Relaxed surfaces of K2VMnH6 (Fm-3m)

Miller indices refer to the conventional cell with roughly a = 7.9 Å. A slab's termination, or an adsorbate's site, needn't be the most stable one. Unless it was free, the lattice is the bulk crystal's, which may come from another functional.

A (100) slab (18 H, 6 K, 3 Mn and 3 V atoms, net moment 24 μB), relaxed in r2SCAN+rVV10 with the first 10 atoms held:
30
Lattice="5.5208 0 0 0 5.5208 0 0 0 25.3239" pbc="T T F"
H 0 0 11.693
K 2.76 0 11.688
K 0 2.76 11.688
H 2.76 2.76 11.684
V 0 0 13.64
H 1.377 1.377 13.64
H 4.144 1.377 13.64
Mn 2.76 2.76 13.64
H 1.377 4.144 13.64
H 4.144 4.144 13.64
H 0 0 7.827
K 2.76 0 7.779
K 0 2.76 7.779
H 2.76 2.76 7.817
Mn 0 0 9.722
H 1.388 1.388 9.722
H 4.133 1.388 9.722
V 2.76 2.76 9.724
H 1.388 4.133 9.722
H 4.133 4.133 9.722
H 0 0 15.56
K 2.76 0 15.637
K 0 2.76 15.637
H 2.76 2.76 15.596
Mn 0 0 17.458
V 2.76 2.76 17.484
H 1.369 1.369 17.555
H 4.152 1.369 17.555
H 1.369 4.152 17.555
H 4.152 4.152 17.555

A (100) slab (18 H, 6 K, 3 Mn and 3 V atoms, net moment 24 μB), relaxed in r2SCAN+rVV10:
30
Lattice="5.5208 0 0 0 5.5208 0 0 0 27.2714" pbc="T T F"
K 2.76 0 7.701
H 2.76 2.76 7.805
V 2.76 2.76 9.64
H 1.37 1.317 9.69
H 4.151 1.317 9.69
H 1.37 4.204 9.69
H 4.151 4.204 9.69
Mn 0 0 9.896
K 0 2.76 11.632
H 0 0 11.733
K 2.76 0 11.676
H 2.76 2.76 11.661
V 0 0 13.636
H 1.37 1.374 13.636
H 4.151 1.374 13.636
Mn 2.76 2.76 13.636
H 1.37 4.147 13.636
H 4.151 4.147 13.636
H 0 0 15.539
K 2.76 0 15.595
K 0 2.76 15.639
H 2.76 2.76 15.61
Mn 0 0 17.376
H 1.37 1.317 17.582
H 4.151 1.317 17.582
V 2.76 2.76 17.632
H 1.37 4.204 17.582
H 4.151 4.204 17.582
H 2.76 2.76 19.466
K 2.76 0 19.571

A (111) slab (36 H, 12 K, 6 Mn and 6 V atoms, net moment 48 μB), relaxed in r2SCAN+rVV10:
60
Lattice="5.5208 0 0 0 9.5623 0 0 0 29.0832" pbc="T T F"
H 1.567 4.097 8.517
H 3.954 4.097 8.517
Mn 0 3.388 8.619
K 0 6.79 8.576
K 2.76 1.337 8.685
H 0 1.682 8.915
H 2.76 6.217 8.897
H 1.244 8.974 9.01
H 4.277 8.974 9.01
V 2.76 4.751 9.906
V 0 0.105 10.087
K 2.76 7.963 10.931
H 2.76 3.153 11.033
H 1.362 5.503 11.037
H 4.159 5.503 11.037
H 0 8.007 11.144
H 1.373 0.861 11.217
H 4.147 0.861 11.217
K 0 3.164 11.471
Mn 0 6.413 12.2
Mn 2.76 1.555 12.283
H 0 4.803 13.414
K 2.76 4.803 13.379
H 1.393 7.172 13.367
H 4.128 7.172 13.367
H 2.76 9.555 13.438
H 1.4 2.392 13.46
H 4.12 2.392 13.46
K 0 9.538 13.454
V 0 3.187 14.542
V 2.76 7.969 14.542
H 1.4 3.983 15.624
H 4.12 3.983 15.624
K 0 6.399 15.629
H 2.76 6.383 15.645
H 0 1.572 15.669
K 2.76 1.572 15.704
H 1.393 8.765 15.716
H 4.128 8.765 15.716
Mn 2.76 4.82 16.8
Mn 0 9.524 16.883
K 0 3.211 17.613
H 1.373 5.514 17.866
H 4.147 5.514 17.866
H 0 7.93 17.939
H 1.362 0.872 18.046
H 4.159 0.872 18.046
H 2.76 3.222 18.05
K 2.76 7.974 18.152
V 0 6.27 18.996
V 2.76 1.624 19.178
H 1.244 6.963 20.073
H 4.277 6.963 20.073
H 2.76 0.158 20.186
H 0 4.693 20.168
K 2.76 5.038 20.398
Mn 0 2.987 20.464
K 0 9.147 20.507
H 1.567 2.278 20.566
H 3.954 2.278 20.566

A (110) slab (24 H, 8 K, 4 Mn and 4 V atoms, net moment 32 μB), relaxed in r2SCAN+rVV10:
40
Lattice="5.5208 0 0 0 7.8076 0 0 0 26.5955" pbc="T T F"
H 1.263 0 7.91
H 4.258 0 7.91
K 2.76 1.828 8.711
K 2.76 5.98 8.711
V 0 0 9.141
H 0 2.175 9.056
H 0 5.632 9.056
Mn 0 3.904 9.507
H 1.378 0 10.542
H 4.143 0 10.542
H 1.462 3.904 10.529
H 4.058 3.904 10.529
Mn 2.76 0 11.831
H 2.76 1.969 11.887
V 2.76 3.904 11.91
H 2.76 5.838 11.887
K 0 1.899 11.975
K 0 5.908 11.975
H 1.382 0 13.319
H 4.139 0 13.319
H 1.378 3.904 13.277
H 4.142 3.904 13.277
K 2.76 2.004 14.621
K 2.76 5.803 14.621
V 0 0 14.685
H 0 1.934 14.709
H 0 5.873 14.709
Mn 0 3.904 14.764
H 1.298 0 16.067
H 4.223 0 16.067
H 1.383 3.904 16.053
H 4.138 3.904 16.053
Mn 2.76 0 17.088
H 2.76 1.729 17.539
V 2.76 3.904 17.454
H 2.76 6.079 17.539
K 0 2.076 17.885
K 0 5.731 17.885
H 1.497 3.904 18.686
H 4.023 3.904 18.686

A (210) slab (36 H, 12 K, 6 Mn and 6 V atoms, net moment 48 μB), relaxed in r2SCAN+rVV10:
60
Lattice="7.8076 0 0 -3.9038 8.7292 0 0 0 26.035" pbc="T T F"
H 3.954 7.235 7.73
K 5.822 2.826 7.754
H 5.651 0.098 8.416
H 2.093 0.029 8.559
V 0.04 0.001 8.703
H -0.099 4.348 8.693
H 3.975 4.203 8.782
Mn 3.87 0.184 8.956
K 2.046 5.922 9.133
K -2.028 6.053 9.377
H -0.061 1.734 9.49
H 3.986 1.765 9.693
Mn 0.048 3.517 10.319
H 0.026 7.773 10.335
H 5.853 3.466 10.437
H 3.876 7.895 10.363
H 1.966 3.485 10.474
V 3.905 3.487 10.452
H 0.008 5.263 11.232
H 3.9 5.253 11.237
K 1.898 0.93 11.351
K 5.913 0.912 11.354
Mn 3.887 6.948 12.105
H -1.952 6.993 12.054
V 0.006 6.968 12.089
H 1.948 6.991 12.075
H 0.005 2.608 12.193
H 3.903 2.627 12.215
H 3.904 0.006 12.987
K -1.917 4.361 13.012
K 1.917 4.369 13.023
H 3.904 8.723 13.048
H -0.005 6.121 13.842
H 3.905 6.102 13.82
V -0.006 1.761 13.946
Mn 3.92 1.782 13.93
H 1.952 1.736 13.981
H 5.859 1.738 13.96
K -1.898 7.799 14.684
K 1.895 7.817 14.681
H -0.008 3.466 14.803
H 3.908 3.477 14.798
H -1.966 5.244 15.561
V 3.903 5.242 15.583
H 1.954 5.263 15.598
H 3.932 0.835 15.672
H -0.026 0.956 15.7
Mn -0.048 5.212 15.716
H 3.822 6.964 16.342
H 0.061 6.996 16.545
K 2.028 2.676 16.658
K 5.762 2.807 16.902
Mn 3.937 8.546 17.079
H 0.099 4.381 17.342
H 3.833 4.526 17.253
V -0.04 8.728 17.332
H -2.093 8.7 17.476
H 2.157 8.631 17.619
H 3.854 1.494 18.305
K 1.986 5.903 18.281
